Relaxed structures: Fm-3m MgO(100) on Pbcn Rh2S3(001)

6 cells of MgO(100) on 1 of Rh2S3(001), with [011] along [010]; the film is strained by +1.2% and −4.4% in the plane and +1.0% along its normal. The learned potential PET-MAD placed the film on the substrate, for up to three pairs of terminations. DFT then relaxed up to 6 Å on each side of the interface, with the rest of the substrate held and the rest of the film rigid, and the same atoms of each slab alone.

The interface (54 Mg, 54 O, 32 Rh and 48 S atoms), relaxed in r2SCAN+rVV10:
188
Lattice="5.9894 0 0 0 8.4855 0 0 0 57.6" pbc="T T F"
S 2.413 7.348 7.108
S 2.217 2.952 7.848
S 5.191 1.235 7.852
Rh 1.471 5.389 8.378
Rh 4.355 7.498 8.394
Rh 1.331 0.869 8.706
Rh 4.328 3.211 8.724
S 3.625 5.442 9.143
S 0.508 7.243 9.245
S 0.246 4.18 9.892
S 3.198 0.021 10.008
S 0.643 1.295 10.882
S 3.639 2.948 10.905
Rh 4.466 5.128 11.333
Rh 1.457 7.572 11.369
Rh 4.483 0.903 11.713
Rh 1.486 3.334 11.697
S 2.312 5.523 12.177
S 5.296 7.187 12.184
S 2.706 0 13.051
S 5.701 4.243 13.051
S 5.335 1.288 13.933
S 2.341 2.955 13.933
Rh 1.505 5.148 14.387
Rh 4.5 7.58 14.387
Rh 1.489 0.906 14.788
Rh 4.484 3.337 14.788
S 3.648 5.53 15.242
S 0.654 7.198 15.242
S 3.283 0 16.123
S 0.288 4.243 16.123
S 0.654 1.288 17.005
S 3.648 2.955 17.005
Rh 4.484 5.148 17.459
Rh 1.489 7.58 17.459
Rh 4.5 0.906 17.86
Rh 1.505 3.337 17.86
S 2.341 5.53 18.314
S 5.335 7.198 18.314
S 2.706 0 19.196
S 5.701 4.243 19.196
S 5.335 1.288 20.077
S 2.341 2.955 20.077
Rh 1.505 5.148 20.531
Rh 4.5 7.58 20.531
Rh 1.489 0.906 20.933
Rh 4.484 3.337 20.933
S 3.648 5.53 21.386
S 0.654 7.198 21.386
S 3.283 0 22.268
S 0.288 4.243 22.268
S 0.654 1.288 23.15
S 3.648 2.955 23.15
Rh 4.484 5.148 23.604
Rh 1.489 7.58 23.604
Rh 4.5 0.906 24.005
Rh 1.505 3.337 24.005
S 2.341 5.53 24.459
S 5.335 7.198 24.459
S 2.706 0 25.34
S 5.701 4.243 25.34
S 5.314 1.273 26.221
S 2.308 2.936 26.201
Rh 1.488 5.136 26.682
Rh 4.476 7.571 26.702
Rh 4.461 3.32 27.018
Rh 1.461 0.86 27.084
S 3.63 5.528 27.513
S 0.645 7.181 27.534
S 0.242 4.236 28.398
S 3.253 8.39 28.517
S 3.514 2.969 29.121
S 0.615 1.172 29.288
Rh 4.359 5.046 29.705
Rh 1.383 7.419 29.702
Rh 4.457 1.115 30.014
Rh 1.393 3.218 30.022
S 2.257 5.436 30.617
S 5.265 7.136 30.632
S 5.36 3.277 31.173
Mg 5.182 0.763 33.639
O 0.704 2.172 33.636
O 3.67 2.174 33.627
O 0.691 5.011 33.648
O 3.683 5.009 33.648
Mg 2.189 6.417 33.617
Mg 5.184 6.427 33.59
O 0.701 7.844 33.617
O 3.68 7.842 33.608
Mg 2.189 0.759 33.673
Mg 2.187 3.603 33.672
Mg 5.178 3.605 33.692
Mg 0.688 7.831 35.749
Mg 3.687 7.83 35.749
O 2.188 0.763 35.767
O 5.181 0.766 35.756
Mg 0.69 2.176 35.771
Mg 3.682 2.176 35.768
O 2.186 3.592 35.77
O 5.181 3.59 35.77
Mg 0.689 5.017 35.759
Mg 3.684 5.017 35.758
O 2.187 6.425 35.761
O 5.182 6.425 35.757
Mg 2.187 0.761 37.882
Mg 5.181 0.762 37.88
O 0.689 2.178 37.881
O 3.684 2.178 37.881
Mg 2.187 3.595 37.882
Mg 5.181 3.594 37.883
O 0.689 5.008 37.88
O 3.684 5.008 37.88
Mg 2.187 6.423 37.878
Mg 5.181 6.423 37.878
O 0.689 7.836 37.879
O 3.685 7.836 37.879
O 2.187 0.764 40
O 5.181 0.764 40
Mg 0.689 2.179 40
Mg 3.684 2.179 40
O 2.187 3.593 40
O 5.181 3.593 40
Mg 0.689 5.007 40
Mg 3.684 5.007 40
O 2.187 6.421 40
O 5.181 6.421 40
Mg 0.689 7.836 40
Mg 3.684 7.836 40
Mg 2.187 0.764 42.114
Mg 5.181 0.764 42.114
O 0.689 2.179 42.114
O 3.684 2.179 42.114
Mg 2.187 3.593 42.114
Mg 5.181 3.593 42.114
O 0.689 5.007 42.114
O 3.684 5.007 42.114
Mg 2.187 6.421 42.114
Mg 5.181 6.421 42.114
O 0.689 7.836 42.114
O 3.684 7.836 42.114
O 2.187 0.764 44.227
O 5.181 0.764 44.227
Mg 0.689 2.179 44.227
Mg 3.684 2.179 44.227
O 2.187 3.593 44.227
O 5.181 3.593 44.227
Mg 0.689 5.007 44.227
Mg 3.684 5.007 44.227
O 2.187 6.421 44.227
O 5.181 6.421 44.227
Mg 0.689 7.836 44.227
Mg 3.684 7.836 44.227
Mg 2.185 0.764 46.344
Mg 5.179 0.764 46.344
O 0.688 2.179 46.325
O 3.683 2.179 46.325
Mg 2.185 3.593 46.344
Mg 5.179 3.593 46.344
O 0.688 5.007 46.325
O 3.683 5.007 46.325
Mg 2.185 6.421 46.344
Mg 5.179 6.421 46.344
O 0.688 7.835 46.325
O 3.683 7.835 46.325
O 2.184 0.764 48.435
O 5.179 0.764 48.435
O 2.184 3.593 48.435
O 5.179 3.593 48.435
O 2.184 6.421 48.435
O 5.179 6.421 48.435
Mg 0.687 2.179 48.453
Mg 3.681 2.179 48.453
Mg 0.687 5.007 48.453
Mg 3.681 5.007 48.453
Mg 0.687 7.835 48.453
Mg 3.681 7.835 48.453
Mg 2.184 0.765 50.558
Mg 5.178 0.765 50.558
O 0.687 2.179 50.571
O 3.682 2.179 50.571
Mg 2.184 3.593 50.558
Mg 5.178 3.593 50.558
O 0.687 5.007 50.571
O 3.682 5.007 50.571
Mg 2.184 6.422 50.558
Mg 5.178 6.422 50.558
O 0.687 7.836 50.571
O 3.682 7.836 50.571

The strained slab of Fm-3m MgO(100) alone (54 Mg and 54 O atoms), relaxed in r2SCAN+rVV10:
108
Lattice="5.9894 0 0 0 8.4855 0 0 0 30.24" pbc="T T F"
O 0.687 2.167 6.626
O 3.682 2.167 6.626
O 0.687 4.996 6.626
O 3.682 4.996 6.626
O 0.687 7.824 6.626
O 3.682 7.824 6.626
Mg 2.185 0.753 6.665
Mg 5.179 0.753 6.665
Mg 2.185 3.582 6.665
Mg 5.179 3.582 6.665
Mg 2.185 6.41 6.665
Mg 5.179 6.41 6.665
O 2.185 0.753 8.771
O 5.179 0.753 8.771
Mg 0.688 2.167 8.764
Mg 3.682 2.167 8.764
O 2.185 3.581 8.771
O 5.179 3.582 8.771
Mg 0.688 4.996 8.764
Mg 3.682 4.996 8.764
O 2.185 6.41 8.771
O 5.179 6.41 8.771
Mg 0.688 7.824 8.764
Mg 3.682 7.824 8.764
Mg 2.185 0.753 10.887
Mg 5.18 0.753 10.888
O 0.688 2.167 10.887
O 3.682 2.167 10.887
Mg 2.185 3.581 10.887
Mg 5.18 3.581 10.888
O 0.688 4.996 10.887
O 3.682 4.996 10.887
Mg 2.185 6.41 10.888
Mg 5.18 6.41 10.888
O 0.688 7.824 10.887
O 3.682 7.824 10.887
O 2.185 0.753 13.006
O 5.18 0.753 13.006
Mg 0.688 2.167 13.006
Mg 3.682 2.167 13.006
O 2.185 3.581 13.006
O 5.18 3.581 13.006
Mg 0.688 4.996 13.006
Mg 3.682 4.996 13.006
O 2.185 6.41 13.006
O 5.18 6.41 13.006
Mg 0.688 7.824 13.006
Mg 3.682 7.824 13.006
Mg 2.185 0.753 15.12
Mg 5.18 0.753 15.12
O 0.688 2.167 15.12
O 3.682 2.167 15.12
Mg 2.185 3.581 15.12
Mg 5.18 3.581 15.12
O 0.688 4.996 15.12
O 3.682 4.996 15.12
Mg 2.185 6.41 15.12
Mg 5.18 6.41 15.12
O 0.688 7.824 15.12
O 3.682 7.824 15.12
O 2.185 0.753 17.234
O 5.18 0.753 17.234
Mg 0.688 2.167 17.234
Mg 3.682 2.167 17.234
O 2.185 3.581 17.234
O 5.18 3.581 17.234
Mg 0.688 4.996 17.234
Mg 3.682 4.996 17.234
O 2.185 6.41 17.234
O 5.18 6.41 17.234
Mg 0.688 7.824 17.234
Mg 3.682 7.824 17.234
O 0.686 2.167 19.332
O 3.681 2.167 19.332
O 0.686 4.995 19.332
O 3.681 4.995 19.332
O 0.686 7.824 19.332
O 3.681 7.824 19.332
Mg 2.183 0.753 19.35
Mg 5.178 0.753 19.35
Mg 2.183 3.581 19.35
Mg 5.178 3.581 19.35
Mg 2.183 6.41 19.35
Mg 5.178 6.41 19.35
O 2.183 0.753 21.441
O 5.177 0.753 21.441
O 2.183 3.581 21.441
O 5.177 3.581 21.441
O 2.183 6.41 21.441
O 5.177 6.41 21.441
Mg 0.685 2.167 21.459
Mg 3.68 2.167 21.459
Mg 0.685 4.995 21.459
Mg 3.68 4.995 21.459
Mg 0.685 7.824 21.459
Mg 3.68 7.824 21.459
Mg 2.182 0.753 23.565
Mg 5.177 0.753 23.565
O 0.686 2.167 23.577
O 3.68 2.167 23.577
Mg 2.182 3.582 23.565
Mg 5.177 3.582 23.565
O 0.686 4.996 23.577
O 3.68 4.996 23.577
Mg 2.182 6.41 23.565
Mg 5.177 6.41 23.565
O 0.686 7.824 23.577
O 3.68 7.824 23.577
